Relaxed structures: P42/nmc ZrO2(001) on Pbca HfO2(010)

2 cells of ZrO2(001) on 1 of HfO2(010), with [1-10] along [100]; the film is strained by +2.5% and −0.9% in the plane and +0.0% along its normal. The learned potential PET-MAD placed the film on the substrate, for up to three pairs of terminations. DFT then relaxed up to 6 Å on each side of the interface, with the rest of the substrate held and the rest of the film rigid, and the same atoms of each slab alone.

The strained slab of P42/nmc ZrO2(001) alone (28 O and 14 Zr atoms), relaxed in r2SCAN+rVV10:
42
Lattice="5.037 0 0 0 5.2138 0 0 0 30.72" pbc="T T F"
O 2.759 1.788 6.573
O 0.242 4.393 6.573
Zr 1.538 0.509 7.488
Zr 4.057 3.115 7.488
O 0.173 1.702 8.396
O 2.695 4.313 8.394
O 2.598 1.567 9.218
O 0.081 4.172 9.218
Zr 3.726 0.131 10.169
Zr 1.207 2.737 10.173
O 2.493 4.049 11.15
O 5.009 1.44 11.151
O 2.482 1.433 11.779
O 5.005 4.036 11.78
Zr 1.214 0.137 12.777
Zr 3.732 2.744 12.777
O 4.995 1.445 13.804
O 2.477 4.051 13.804
O 2.479 1.444 14.351
O 4.997 4.051 14.351
Zr 3.732 0.137 15.378
Zr 1.214 2.744 15.378
O 4.994 1.439 16.405
O 2.476 4.046 16.405
O 2.475 1.44 16.951
O 4.993 4.046 16.951
Zr 1.214 0.137 17.978
Zr 3.732 2.744 17.978
O 5.003 1.452 18.972
O 2.485 4.059 18.972
O 2.483 1.447 19.602
O 5.001 4.054 19.602
Zr 3.725 0.13 20.593
Zr 1.206 2.737 20.593
O 5 1.422 21.548
O 2.482 4.029 21.548
O 2.484 1.418 22.306
O 5.003 4.024 22.306
Zr 1.222 0.117 23.226
Zr 3.741 2.724 23.226
O 5.001 1.423 24.158
O 2.483 4.03 24.158
